Relaxed point defects in AgF3 (C2/c)

Each is one defect in a periodic cell, named by the atoms that it adds and removes. Nearby atoms may have rearranged, and its site needn't be the most stable one. Unless it was free, the lattice is the bulk crystal's, which may come from another functional.

One F vacancy (Ag16F47, charge +1), loosely relaxed in r2SCAN:
63
Lattice="8.8093 5.0985 -0.0272 8.8093 -5.0985 -0.0272 1.4358 5.0985 -10.1728" pbc="T T T"
Ag 14.572 2.568 -10.181
Ag 14.641 7.643 -10.205
F 10.416 8.672 -9.052
F 4.437 3.349 -8.963
F 14.88 6.187 -8.978
F 8.958 0.864 -8.93
F 11.823 1.11 -8.922
F 13.252 3.464 -8.903
F 16.182 3.636 -8.899
F 7.334 3.652 -8.86
F 8.878 5.96 -8.95
F 11.707 6.044 -8.926
F 6.018 6.21 -8.908
Ag 16.482 5.074 -7.674
Ag 12.024 7.533 -7.699
Ag 12.136 2.471 -7.611
Ag 7.624 5.096 -7.623
F 3.549 3.869 -6.453
F 9.34 3.917 -6.54
F 9.292 -1.138 -6.369
F 4.868 1.349 -6.363
F 7.971 1.417 -6.43
F 10.89 1.547 -6.379
F 15.241 4.165 -6.364
F 7.957 6.513 -6.377
F 10.783 6.681 -6.388
F 13.841 1.314 -6.344
F 12.375 3.876 -6.336
F 6.464 4.11 -6.269
Ag 9.6 2.558 -5.186
Ag 5.155 -0.031 -5.069
Ag 0.734 2.545 -5.076
Ag 5.207 5.021 -5.032
F 8.281 3.474 -3.996
F 12.764 0.896 -3.86
F 9.846 1.169 -3.879
F 8.313 -1.619 -3.806
F 11.151 -1.403 -3.842
F 3.875 0.894 -3.816
F 6.681 1.161 -3.816
F 11.163 3.669 -3.824
F 14.248 3.678 -3.808
F 9.799 6.22 -3.849
F 15.609 1.139 -3.731
F 5.366 3.6 -3.708
Ag 2.579 0.003 -2.551
Ag 11.421 0.045 -2.614
Ag 6.948 2.643 -2.629
Ag 7.05 -2.496 -2.497
F 8.333 1.642 -1.545
F 10.053 -0.715 -1.353
F 11.686 1.494 -1.382
F 7.202 4.126 -1.44
F 7.304 -1.024 -1.252
F 2.802 1.441 -1.311
F 5.619 1.784 -1.273
F 10.071 4.214 -1.334
F 8.631 -3.578 -1.182
F 4.143 -1.098 -1.228
F 12.833 -1.077 -1.233
F 14.582 1.72 -1.244
Ag 8.756 0.145 -0.101
Ag 8.8 5.084 -0.044

One F vacancy (Ag16F47, charge -1), loosely relaxed in r2SCAN:
63
Lattice="8.8093 5.0985 -0.0272 8.8093 -5.0985 -0.0272 1.4358 5.0985 -10.1728" pbc="T T T"
Ag 14.539 2.57 -10.168
Ag 14.627 7.639 -10.2
F 8.949 0.87 -8.967
F 11.808 1.156 -8.966
F 4.474 3.39 -8.973
F 10.431 8.702 -9.017
F 13.213 3.52 -8.917
F 16.128 3.647 -8.908
F 8.815 6.012 -8.88
F 11.564 6.118 -8.945
F 5.934 6.213 -8.904
F 14.815 6.193 -8.942
F 7.463 3.634 -8.829
Ag 16.483 5.081 -7.683
Ag 12.031 7.563 -7.677
Ag 12.137 2.488 -7.629
Ag 7.628 5.097 -7.601
F 9.52 3.889 -6.635
F 9.333 -1.139 -6.397
F 4.858 1.362 -6.362
F 8.023 1.427 -6.445
F 10.957 1.497 -6.393
F 3.624 3.89 -6.388
F 7.863 6.54 -6.37
F 13.791 1.341 -6.303
F 12.399 3.87 -6.325
F 6.466 4.108 -6.287
F 15.252 4.179 -6.343
F 10.769 6.677 -6.342
Ag 9.659 2.551 -5.24
Ag 5.157 -0.017 -5.058
Ag 0.727 2.549 -5.078
Ag 5.194 5.015 -5.022
F 8.334 3.467 -4.127
F 9.862 1.156 -3.923
F 8.317 -1.6 -3.847
F 11.204 -1.468 -3.783
F 3.875 0.912 -3.812
F 12.717 0.861 -3.818
F 6.739 1.126 -3.781
F 15.529 1.123 -3.762
F 11.157 3.681 -3.842
F 14.262 3.694 -3.788
F 9.765 6.234 -3.827
F 5.424 3.551 -3.739
Ag 2.572 0.007 -2.553
Ag 11.363 0.005 -2.582
Ag 6.952 2.647 -2.637
Ag 7.029 -2.503 -2.503
F 8.351 1.738 -1.582
F 7.165 4.154 -1.479
F 11.526 1.48 -1.381
F 4.191 -1.11 -1.25
F 10.113 -0.874 -1.317
F 2.793 1.449 -1.309
F 10.08 4.193 -1.323
F 8.605 -3.62 -1.236
F 7.404 -1.046 -1.238
F 12.941 -1.049 -1.218
F 14.526 1.687 -1.224
F 5.579 1.752 -1.198
Ag 8.74 0.12 -0.081
Ag 8.797 5.075 -0.056

One Ag vacancy (Ag15F48, charge -3), loosely relaxed in r2SCAN:
63
Lattice="8.8093 5.0985 -0.0272 8.8093 -5.0985 -0.0272 1.4358 5.0985 -10.1728" pbc="T T T"
F 8.972 6.009 -8.964
F 14.805 6.143 -9.032
F 6.145 6.22 -8.951
F 4.73 3.472 -8.864
F 13.407 3.477 -8.888
F 7.451 3.637 -8.907
F 16.361 3.59 -8.915
F 10.45 3.669 -8.942
F 8.975 0.842 -8.814
F 12.042 1.106 -8.824
F 11.958 6.076 -8.801
F 10.773 8.414 -8.601
Ag 7.711 5.091 -7.664
Ag 16.527 5.096 -7.711
Ag 12.117 2.565 -7.645
Ag 12.161 7.566 -7.605
F 4.723 1.526 -6.451
F 15.189 4.208 -6.524
F 7.817 1.488 -6.445
F 10.846 1.65 -6.371
F 3.535 3.978 -6.383
F 9.295 3.985 -6.358
F 12.274 4.032 -6.415
F 6.429 4.207 -6.359
F 7.989 6.547 -6.422
F 9.346 -1.054 -6.311
F 13.765 1.491 -6.323
F 10.78 6.656 -6.266
Ag 9.528 2.549 -5.118
Ag 5.123 5.098 -5.102
Ag 13.933 5.097 -5.129
Ag 9.528 7.648 -5.118
F 8.276 -1.56 -3.97
F 12.626 0.891 -3.875
F 9.76 1.113 -3.877
F 8.207 3.447 -3.864
F 5.289 3.606 -3.91
F 9.711 6.152 -3.926
F 11.066 -1.449 -3.813
F 6.78 1.063 -3.814
F 15.521 1.117 -3.849
F 11.232 3.609 -3.78
F 14.334 3.569 -3.781
F 3.866 0.887 -3.71
Ag 6.896 -2.471 -2.628
Ag 11.345 0.007 -2.571
Ag 6.939 2.534 -2.587
Ag 2.526 0.004 -2.519
F 8.285 -3.319 -1.634
F 7.1 -0.98 -1.433
F 14.325 1.627 -1.368
F 7.015 3.996 -1.413
F 10.077 4.266 -1.412
F 12.912 -1.12 -1.282
F 10.084 -0.911 -1.269
F 8.607 1.429 -1.292
F 2.696 1.514 -1.321
F 11.603 1.461 -1.327
F 5.65 1.623 -1.343
F 4.248 -1.043 -1.201
Ag 8.81 0 -0.03
Ag 13.214 2.549 -0.044
Ag 4.406 2.55 -0.016

One Ag vacancy (Ag15F48, charge -2, atomic moments summing to 2.9 μB), loosely relaxed in r2SCAN:
63
Lattice="8.8093 5.0985 -0.0272 8.8093 -5.0985 -0.0272 1.4358 5.0985 -10.1728" pbc="T T T"
F 14.923 6.168 -9.024
F 13.435 3.508 -8.879
F 16.351 3.605 -8.911
F 7.48 3.663 -8.905
F 10.468 3.678 -8.942
F 8.997 6.017 -8.94
F 6.153 6.225 -8.95
F 9.035 0.8 -8.787
F 12.081 1.15 -8.805
F 4.733 3.471 -8.832
F 11.993 6.091 -8.826
F 10.799 8.43 -8.591
Ag 7.734 0.002 -7.677
Ag 7.719 5.1 -7.663
Ag 3.358 2.481 -7.575
Ag 12.152 2.61 -7.631
F 4.761 1.593 -6.508
F 15.187 4.233 -6.51
F 7.866 1.488 -6.436
F 10.886 1.691 -6.371
F 3.507 3.986 -6.357
F 12.287 4.096 -6.406
F 6.423 4.219 -6.389
F 7.97 6.543 -6.425
F 9.278 -1.076 -6.32
F 13.763 1.51 -6.29
F 9.298 4.008 -6.327
F 10.778 6.665 -6.328
Ag 9.528 2.549 -5.116
Ag 5.123 5.098 -5.103
Ag 13.933 5.098 -5.13
Ag 9.527 7.648 -5.116
F 8.277 -1.566 -3.905
F 9.758 1.09 -3.906
F 15.549 1.112 -3.876
F 8.17 3.407 -3.862
F 5.293 3.589 -3.943
F 9.776 6.174 -3.912
F 11.085 -1.446 -3.808
F 12.632 0.879 -3.844
F 6.769 1.002 -3.827
F 11.189 3.611 -3.797
F 3.868 0.866 -3.724
F 14.295 3.504 -3.726
Ag 15.697 2.617 -2.659
Ag 11.336 -0.003 -2.57
Ag 6.903 2.488 -2.603
Ag 11.322 5.097 -2.556
F 8.256 -3.332 -1.64
F 7.061 -0.993 -1.407
F 5.621 1.591 -1.354
F 14.322 1.626 -1.402
F 6.975 3.949 -1.429
F 10.02 4.301 -1.446
F 12.904 -1.126 -1.283
F 10.058 -0.92 -1.293
F 8.587 1.42 -1.292
F 11.575 1.434 -1.328
F 2.706 1.494 -1.323
F 4.132 -1.071 -1.21
Ag 8.81 0 -0.03
Ag 4.406 2.549 -0.016
Ag 13.215 2.549 -0.044

One interstitial F atom (Ag16F49, charge +1), loosely relaxed in r2SCAN:
65
Lattice="8.8093 5.0985 -0.0272 8.8093 -5.0985 -0.0272 1.4358 5.0985 -10.1728" pbc="T T T"
Ag 5.839 7.596 -10.182
F 8.967 0.766 -8.955
F 8.273 2.474 -8.997
F 13.387 3.407 -8.95
F 7.483 3.9 -8.967
F 14.85 6.043 -8.968
F 10.627 8.732 -8.981
F 11.794 1.105 -8.934
F 4.681 3.363 -8.896
F 10.601 3.734 -8.942
F 9.085 6.102 -8.886
F 6.065 6.154 -8.936
F 11.9 6.192 -8.903
F 16.221 3.532 -8.8
Ag 12.079 2.53 -7.678
Ag 3.345 2.521 -7.628
Ag 16.452 5.012 -7.612
Ag 7.786 5.288 -7.563
F 4.911 1.36 -6.354
F 7.911 1.401 -6.412
F 13.644 1.437 -6.359
F 10.759 1.641 -6.43
F 3.642 3.961 -6.408
F 12.37 3.958 -6.444
F 10.823 6.803 -6.377
F 9.286 -1.043 -6.321
F 9.303 4.005 -6.342
F 15.21 4.11 -6.264
F 6.494 4.325 -6.33
F 8.073 6.695 -6.304
Ag 9.564 -2.497 -5.074
Ag 13.928 0.011 -5.106
Ag 9.495 2.526 -5.139
Ag 13.923 5.054 -5.086
F 11.212 -1.533 -3.88
F 3.824 0.886 -3.852
F 12.59 0.859 -3.85
F 9.695 1.047 -3.946
F 8.242 3.428 -3.851
F 11.125 3.602 -3.874
F 9.839 6.231 -3.863
F 8.277 -1.662 -3.775
F 6.674 1.106 -3.771
F 15.477 1.131 -3.831
F 5.403 3.677 -3.833
F 14.138 3.659 -3.782
Ag 11.322 -0.087 -2.627
Ag 6.967 2.543 -2.551
Ag 15.763 2.529 -2.561
Ag 11.396 5.022 -2.62
F 10.036 -0.977 -1.387
F 11.454 1.339 -1.386
F 10.139 4.095 -1.381
F 8.548 -3.734 -1.332
F 4.134 -1.28 -1.283
F 12.977 -1.168 -1.275
F 7.24 -1.149 -1.274
F 2.843 1.337 -1.327
F 8.545 1.433 -1.316
F 14.445 1.539 -1.349
F 5.705 1.625 -1.256
F 7.244 3.977 -1.309
Ag 13.148 2.365 -0.08
Ag 8.894 5.038 -0.086
Ag 8.864 0.036 -0.046

One interstitial F atom (Ag16F49, charge -1), loosely relaxed in r2SCAN:
65
Lattice="8.8093 5.0985 -0.0272 8.8093 -5.0985 -0.0272 1.4358 5.0985 -10.1728" pbc="T T T"
Ag 10.271 0.051 -10.168
Ag 14.664 2.544 -10.177
Ag 10.242 5.035 -9.996
F 8.615 5.961 -9.307
F 4.436 3.349 -9.068
F 11.967 1.289 -8.995
F 6.013 6.148 -8.967
F 14.777 6.102 -9.014
F 8.973 0.948 -8.913
F 16.343 3.678 -8.882
F 10.529 8.846 -8.891
F 7.288 3.542 -8.813
F 13.705 3.455 -8.623
F 10.054 3.748 -8.583
F 11.607 6.225 -8.612
Ag 12.14 2.673 -7.69
Ag 7.665 5.073 -7.734
Ag 7.699 0.041 -7.639
Ag 3.292 2.644 -7.544
F 10.668 1.827 -6.657
F 8.009 6.614 -6.657
F 3.73 4.209 -6.527
F 9.389 -1.043 -6.36
F 7.901 1.505 -6.425
F 12.271 4.057 -6.379
F 6.449 4.246 -6.35
F 15.229 4.247 -6.383
F 4.934 1.497 -6.292
F 13.684 1.514 -6.128
F 9.146 4.222 -6.129
F 10.975 6.909 -6.09
Ag 5.153 0.041 -5.063
Ag 9.56 2.631 -5.147
Ag 9.523 -2.427 -5.042
Ag 5.231 5.09 -4.992
F 7.975 -1.618 -4.102
F 11.624 -1.423 -4.118
F 10.041 1.089 -4.144
F 5.613 3.579 -3.875
F 14.145 3.686 -3.858
F 3.896 0.945 -3.773
F 15.64 1.083 -3.769
F 11.158 3.733 -3.835
F 6.908 1.019 -3.726
F 9.696 6.379 -3.735
F 8.449 3.336 -3.597
F 13.021 0.857 -3.497
Ag 11.438 -0.099 -2.752
Ag 7.004 -2.528 -2.552
Ag 2.576 0.046 -2.541
F 9.772 -0.966 -2.414
Ag 7.079 2.424 -2.449
F 11.433 1.316 -1.431
F 5.598 1.609 -1.36
F 8.57 -3.631 -1.253
F 4.157 -1.221 -1.314
F 7.244 -1.077 -1.329
F 2.812 1.47 -1.293
F 10.096 4.248 -1.294
F 13.008 -1.096 -1.22
F 8.811 1.318 -1.187
F 14.596 1.629 -1.228
F 7.231 3.852 -1.194
F 10.496 -0.906 -0.119
Ag 13.141 2.428 -0.103

One interstitial Ag atom (Ag17F48, charge +3), loosely relaxed in r2SCAN:
65
Lattice="8.8093 5.0985 -0.0272 8.8093 -5.0985 -0.0272 1.4358 5.0985 -10.1728" pbc="T T T"
Ag 5.984 2.774 -10.173
Ag 10.249 10.154 -10.19
Ag 6.004 7.391 -10.116
Ag 13.265 5.106 -9.915
F 10.733 3.687 -9.005
F 15.019 6.356 -8.967
F 9.005 0.868 -8.911
F 16.229 3.666 -8.874
F 6.358 5.915 -8.949
F 10.599 8.732 -8.938
F 11.808 1.056 -8.801
F 13.491 3.274 -8.793
F 4.746 3.593 -8.844
F 7.786 3.602 -8.77
F 9.157 5.988 -8.841
F 12.045 6.25 -8.797
Ag 7.714 0.027 -7.629
Ag 12.059 2.493 -7.556
Ag 3.392 2.717 -7.555
Ag 7.85 5.082 -7.575
F 7.943 1.521 -6.455
F 9.224 -1.109 -6.377
F 13.711 1.487 -6.375
F 12.347 3.99 -6.37
F 15.189 4.273 -6.426
F 7.958 6.591 -6.4
F 10.851 6.865 -6.375
F 4.849 1.486 -6.341
F 10.716 1.67 -6.31
F 9.41 4.123 -6.327
F 3.647 4.163 -6.311
F 6.494 4.272 -6.321
Ag 13.946 0.037 -5.121
Ag 9.447 2.632 -5.109
Ag 13.883 5.111 -5.143
Ag 9.475 7.628 -5.149
F 10.929 -1.404 -4.024
F 8.147 -1.732 -3.876
F 12.542 0.896 -3.94
F 15.514 1.007 -3.887
F 6.631 1.126 -3.939
F 9.502 1.158 -3.905
F 8.153 3.519 -3.874
F 14.127 3.633 -3.943
F 9.756 6.195 -3.897
F 3.774 0.884 -3.839
F 11.052 3.648 -3.771
F 5.354 3.694 -3.817
Ag 11.185 0.021 -2.782
Ag 15.689 2.473 -2.657
Ag 6.921 2.516 -2.638
Ag 11.318 5.12 -2.579
F 9.971 -0.923 -1.475
F 7.05 -1.191 -1.395
F 8.378 1.342 -1.369
F 11.482 1.375 -1.363
F 5.676 1.514 -1.438
F 14.346 1.683 -1.405
F 8.468 -3.731 -1.269
F 4.163 -0.947 -1.265
F 2.781 1.472 -1.334
F 7.202 3.882 -1.315
F 10.09 4.192 -1.295
F 12.934 -1.154 -1.01
Ag 8.697 -0.083 -0.115

One interstitial Ag atom (Ag17F48, charge +4, atomic moments summing to 1 μB), loosely relaxed in r2SCAN:
65
Lattice="8.8093 5.0985 -0.0272 8.8093 -5.0985 -0.0272 1.4358 5.0985 -10.1728" pbc="T T T"
Ag 5.987 2.78 -10.162
Ag 10.247 10.159 -10.191
Ag 5.986 7.4 -10.131
Ag 13.274 5.093 -9.886
F 10.755 3.692 -9.017
F 6.401 5.935 -8.983
F 15.058 6.372 -8.955
F 9.029 0.881 -8.901
F 16.233 3.693 -8.898
F 10.612 8.743 -8.929
F 11.827 1.077 -8.769
F 4.744 3.601 -8.82
F 7.77 3.615 -8.75
F 9.142 5.985 -8.845
F 11.975 6.253 -8.807
F 13.536 3.249 -8.748
Ag 7.731 0.037 -7.637
Ag 3.397 2.715 -7.584
Ag 7.857 5.092 -7.571
Ag 12.075 2.513 -7.542
F 9.193 -1.096 -6.373
F 7.981 1.517 -6.44
F 15.196 4.308 -6.436
F 7.961 6.61 -6.398
F 10.869 6.917 -6.409
F 4.832 1.488 -6.348
F 13.734 1.488 -6.349
F 10.738 1.688 -6.305
F 12.349 4.009 -6.35
F 9.419 4.137 -6.303
F 3.687 4.156 -6.334
F 6.513 4.27 -6.321
Ag 9.47 7.631 -5.157
Ag 13.956 0.033 -5.115
Ag 9.45 2.636 -5.104
Ag 13.882 5.119 -5.141
F 10.941 -1.412 -4.062
F 6.633 1.118 -3.968
F 8.155 -1.752 -3.854
F 12.529 0.88 -3.935
F 15.49 1.014 -3.884
F 9.508 1.159 -3.91
F 8.141 3.507 -3.875
F 14.158 3.65 -3.936
F 9.78 6.189 -3.92
F 3.769 0.865 -3.826
F 11.046 3.638 -3.775
F 5.351 3.684 -3.836
Ag 11.182 -0.009 -2.787
Ag 6.899 2.501 -2.647
Ag 15.674 2.475 -2.643
Ag 11.305 5.111 -2.574
F 9.963 -0.929 -1.489
F 7.041 -1.202 -1.367
F 8.34 1.325 -1.373
F 11.492 1.318 -1.354
F 5.646 1.509 -1.449
F 14.321 1.688 -1.402
F 8.442 -3.742 -1.283
F 4.132 -0.949 -1.258
F 2.761 1.453 -1.316
F 7.172 3.855 -1.328
F 10.072 4.184 -1.299
F 12.911 -1.176 -1.051
Ag 8.693 -0.087 -0.116

F in place of one Ag atom (Ag15F49, charge -2), loosely relaxed in r2SCAN:
64
Lattice="8.8093 5.0985 -0.0272 8.8093 -5.0985 -0.0272 1.4358 5.0985 -10.1728" pbc="T T T"
Ag 10.241 5.144 -10.165
F 4.688 3.402 -9.071
F 13.347 3.46 -8.953
F 10.399 3.667 -8.957
F 14.843 6.17 -9.005
F 16.297 3.65 -8.904
F 7.427 3.665 -8.926
F 8.977 6.032 -8.899
F 6.175 6.246 -8.896
F 12.109 1.044 -8.778
F 11.912 6.089 -8.799
F 9 0.835 -8.607
F 10.69 8.422 -8.626
Ag 12.082 2.558 -7.677
Ag 7.682 5.087 -7.65
Ag 16.449 5.096 -7.633
Ag 12.087 7.609 -7.641
F 12.102 4.113 -6.57
F 14.961 4.25 -6.568
F 4.751 1.638 -6.486
F 3.451 4.048 -6.472
F 10.837 1.643 -6.382
F 9.183 3.92 -6.396
F 6.34 4.182 -6.415
F 7.938 6.498 -6.358
F 7.715 1.426 -6.304
F 13.747 1.507 -6.343
F 9.153 -1.149 -6.241
F 10.729 6.739 -6.134
Ag 13.801 5.225 -5.256
Ag 5.08 5.091 -5.154
Ag 9.488 2.519 -5.129
Ag 18.198 2.496 -5.029
F 5.228 3.591 -3.971
F 11.247 3.645 -4.046
F 14.084 3.771 -4.049
F 12.611 0.879 -3.926
F 3.823 0.994 -3.864
F 15.42 1.181 -3.854
F 8.151 3.438 -3.886
F 8.063 -1.566 -3.849
F 10.922 -1.46 -3.792
F 9.778 1.121 -3.849
F 6.782 1.026 -3.737
F 9.579 6.157 -3.735
Ag 11.461 4.976 -2.663
Ag 6.871 -2.486 -2.578
Ag 11.362 -0.01 -2.588
Ag 6.927 2.539 -2.579
F 10.368 3.918 -1.54
F 7.014 4.043 -1.457
F 4.471 -1.175 -1.368
F 11.818 1.405 -1.358
F 12.881 -1.207 -1.345
F 7.217 -1.067 -1.334
F 10.08 -0.853 -1.25
F 2.881 1.244 -1.282
F 5.723 1.618 -1.277
F 14.673 1.559 -1.267
F 8.644 1.5 -1.219
F 9.057 -3.089 -1.128
F 8.78 -4.383 -0.624
Ag 4.524 -2.579 -0.066
Ag 4.4 2.522 -0.014

F in place of one Ag atom (Ag15F49, charge -1, atomic moments summing to 1 μB), loosely relaxed in r2SCAN:
64
Lattice="8.8093 5.0985 -0.0272 8.8093 -5.0985 -0.0272 1.4358 5.0985 -10.1728" pbc="T T T"
Ag 10.23 5.097 -10.175
F 13.34 3.433 -8.952
F 10.41 3.638 -8.952
F 15.019 6.183 -9.006
F 4.676 3.406 -8.895
F 16.285 3.602 -8.903
F 7.429 3.678 -8.904
F 8.986 6.006 -8.9
F 6.147 6.216 -8.935
F 12.027 1.034 -8.783
F 11.921 6.121 -8.8
F 9.122 0.685 -8.664
F 10.707 8.456 -8.586
Ag 12.062 2.54 -7.672
Ag 16.504 5.075 -7.678
Ag 3.289 2.516 -7.589
Ag 7.685 5.094 -7.643
F 14.972 4.305 -6.599
F 4.78 1.648 -6.469
F 12.138 4.08 -6.541
F 7.835 1.431 -6.389
F 10.808 1.643 -6.366
F 3.472 4.021 -6.42
F 6.345 4.22 -6.398
F 7.94 6.503 -6.372
F 13.707 1.517 -6.326
F 9.214 3.96 -6.344
F 10.762 6.726 -6.275
F 9.054 -1.149 -6.245
Ag 13.833 5.222 -5.255
Ag 13.904 0.025 -5.141
Ag 9.504 2.539 -5.098
Ag 18.253 2.512 -5.05
F 14.162 3.777 -4.058
F 15.578 1.194 -3.902
F 5.302 3.638 -3.925
F 11.245 3.629 -3.947
F 11.02 -1.419 -3.821
F 12.653 0.897 -3.845
F 3.874 0.957 -3.849
F 6.822 1.102 -3.779
F 9.788 1.12 -3.843
F 8.225 3.477 -3.813
F 9.827 6.185 -3.778
F 8.201 -1.585 -3.718
Ag 11.349 -0.011 -2.562
Ag 6.961 2.565 -2.56
Ag 15.691 2.602 -2.611
Ag 11.442 5.013 -2.622
F 10.3 4.032 -1.472
F 14.465 1.601 -1.432
F 7.023 4.027 -1.363
F 4.24 -1.15 -1.311
F 12.898 -1.171 -1.313
F 7.065 -1.104 -1.289
F 10.048 -0.92 -1.267
F 17.06 0.637 -1.28
F 2.868 1.321 -1.293
F 11.689 1.383 -1.295
F 5.708 1.63 -1.311
F 8.616 1.447 -1.234
F 8.99 -3.238 -1.098
Ag 4.469 -2.565 -0.04
Ag 4.399 2.522 -0.019

Ag in place of one F atom (Ag17F47, charge +2), relaxed in r2SCAN:
64
Lattice="8.8093 5.0985 -0.0272 8.8093 -5.0985 -0.0272 1.4358 5.0985 -10.1728" pbc="T T T"
Ag 14.608 7.632 -10.18
Ag 9.486 2.842 -9.213
F 10.501 8.508 -9.089
F 8.848 0.631 -9.022
F 11.362 1.58 -9.037
F 5.862 6.185 -9.027
F 4.488 3.353 -8.88
F 13.226 3.543 -8.912
F 7.522 3.742 -8.875
F 8.85 6.164 -8.917
F 14.911 6.202 -8.929
F 16.029 3.473 -8.763
F 11.782 5.997 -8.767
Ag 12.155 2.586 -7.554
Ag 16.411 4.965 -7.627
Ag 7.635 5.245 -7.602
Ag 12.079 7.524 -7.603
F 9.551 3.715 -6.755
F 8.047 1.385 -6.529
F 13.891 1.296 -6.398
F 3.571 3.904 -6.415
F 9.346 -1.118 -6.342
F 4.937 1.343 -6.309
F 11.036 1.545 -6.265
F 6.548 4.168 -6.281
F 7.964 6.628 -6.32
F 10.811 6.695 -6.294
F 12.673 3.798 -6.179
F 15.327 4.141 -6.145
Ag 9.635 2.511 -5.208
Ag 9.54 -2.531 -5.06
Ag 5.21 5.021 -5.073
Ag 5.17 -0.004 -4.966
F 8.271 3.462 -4.118
F 12.711 0.858 -3.924
F 8.282 -1.616 -3.791
F 11.115 -1.435 -3.786
F 3.853 0.957 -3.782
F 6.738 1.137 -3.848
F 9.792 1.208 -3.81
F 15.522 1.159 -3.783
F 5.346 3.583 -3.77
F 11.191 3.691 -3.847
F 9.755 6.238 -3.805
F 14.216 3.75 -3.653
Ag 6.928 2.642 -2.694
Ag 2.569 0.002 -2.553
Ag 11.383 0.051 -2.609
Ag 7.013 -2.534 -2.502
F 8.271 1.655 -1.543
F 7.112 4.126 -1.521
F 11.638 1.526 -1.426
F 10.088 4.113 -1.382
F 10.031 -0.652 -1.275
F 2.715 1.431 -1.285
F 5.56 1.813 -1.336
F 8.524 -3.707 -1.165
F 7.348 -1.154 -1.173
F 4.101 -1.104 -1.191
F 12.831 -1.019 -1.241
F 14.549 1.706 -1.208
Ag 13.068 -2.511 -0.056
Ag 8.793 4.899 -0.089
Ag 8.774 0.311 -0.043

Ag in place of one F atom (Ag17F47, charge +4), loosely relaxed in r2SCAN:
64
Lattice="8.8093 5.0985 -0.0272 8.8093 -5.0985 -0.0272 1.4358 5.0985 -10.1728" pbc="T T T"
F 15.941 6.242 -9.159
F 13.104 3.221 -9.082
F 5.875 6.059 -9.059
F 10.813 8.573 -9.089
F 10.527 3.896 -9.001
F 7.435 3.82 -8.92
F 8.935 6.184 -8.934
Ag 8.989 2.486 -8.782
F 15.999 3.377 -8.835
F 12.022 6.093 -8.821
F 10.659 1.222 -8.69
F 4.84 3.217 -8.745
Ag 16.597 4.839 -7.741
Ag 3.387 2.459 -7.591
Ag 7.655 5.304 -7.631
Ag 12.076 2.459 -7.535
F 8.355 1.37 -6.799
F 9.237 -1.144 -6.507
F 9.36 3.826 -6.474
F 13.818 1.342 -6.364
F 12.776 3.847 -6.358
F 3.597 3.954 -6.421
F 7.966 6.678 -6.366
F 10.775 6.758 -6.439
F 4.908 1.39 -6.276
F 6.558 4.251 -6.317
F 11.013 1.641 -6.051
F 15.328 4.254 -6.036
Ag 9.527 2.518 -5.057
Ag 0.735 2.557 -5.102
Ag 5.179 5.033 -5.077
Ag 5.132 -0.03 -4.967
F 11.243 3.673 -3.99
F 11.117 -1.437 -3.888
F 15.58 1.136 -3.916
F 8.153 3.437 -3.927
F 9.9 6.243 -3.863
F 12.688 0.812 -3.844
F 6.704 1.126 -3.79
F 5.325 3.574 -3.839
F 8.358 -1.676 -3.75
F 3.869 0.897 -3.718
F 9.719 1.159 -3.724
F 14.195 3.673 -3.688
Ag 11.324 5.028 -2.652
Ag 11.345 -0.028 -2.616
Ag 15.803 2.522 -2.621
Ag 6.911 2.59 -2.574
F 9.904 4.064 -1.745
F 14.316 1.673 -1.605
F 9.926 -0.767 -1.412
F 3.752 -1.24 -1.256
F 12.847 -1.176 -1.301
F 11.554 1.358 -1.323
F 5.651 1.654 -1.303
F 8.482 1.673 -1.315
F 7.14 4.032 -1.314
F 7.174 -1.232 -1.223
F 2.577 1.283 -1.249
F 8.237 -3.728 -1.091
Ag 8.795 0.253 -0.09
Ag 4.264 2.441 -0.077
Ag 13.231 2.434 -0.126
Ag 8.851 4.911 -0.099

Ag in place of one F atom (Ag17F47, charge +1, atomic moments summing to 1 μB), loosely relaxed in r2SCAN:
64
Lattice="8.8093 5.0985 -0.0272 8.8093 -5.0985 -0.0272 1.4358 5.0985 -10.1728" pbc="T T T"
Ag 14.495 2.576 -10.202
Ag 14.607 7.623 -10.174
Ag 9.535 2.852 -9.261
F 10.488 8.469 -9.118
F 8.884 0.607 -9.005
F 11.44 1.496 -9.036
F 5.792 6.187 -8.97
F 4.469 3.342 -8.885
F 13.221 3.56 -8.936
F 7.513 3.765 -8.875
F 8.841 6.168 -8.875
F 14.918 6.198 -8.919
F 11.751 6.003 -8.789
F 16.009 3.477 -8.739
Ag 12.176 2.566 -7.578
Ag 16.421 4.965 -7.609
Ag 7.621 5.244 -7.6
Ag 12.069 7.512 -7.602
F 9.583 3.718 -6.848
F 8.065 1.391 -6.517
F 9.376 -1.126 -6.356
F 3.587 3.874 -6.386
F 13.836 1.318 -6.346
F 4.974 1.362 -6.306
F 11.056 1.522 -6.299
F 6.509 4.178 -6.303
F 7.902 6.635 -6.328
F 10.808 6.671 -6.287
F 12.659 3.821 -6.228
F 15.324 4.148 -6.12
Ag 9.661 2.534 -5.267
Ag 9.539 -2.531 -5.062
Ag 5.168 0.014 -4.961
Ag 5.195 5.017 -5.048
F 8.304 3.471 -4.219
F 12.712 0.843 -3.854
F 9.834 1.234 -3.861
F 11.177 3.71 -3.892
F 8.279 -1.59 -3.805
F 11.149 -1.445 -3.76
F 3.842 0.98 -3.803
F 6.772 1.116 -3.776
F 15.498 1.186 -3.794
F 5.382 3.541 -3.78
F 9.719 6.249 -3.792
F 14.174 3.768 -3.647
Ag 6.918 2.663 -2.674
Ag 11.352 0.038 -2.578
Ag 11.371 5.1 -2.596
Ag 7.017 -2.511 -2.509
F 8.334 1.795 -1.556
F 7.068 4.18 -1.542
F 11.543 1.508 -1.379
F 10.079 4.102 -1.398
F 10.044 -0.743 -1.262
F 2.717 1.419 -1.29
F 4.083 -1.127 -1.197
F 7.37 -1.121 -1.181
F 12.919 -1.03 -1.224
F 5.528 1.74 -1.229
F 14.566 1.719 -1.201
F 8.533 -3.709 -1.148
Ag 8.767 0.336 -0.063
Ag 8.795 4.879 -0.097
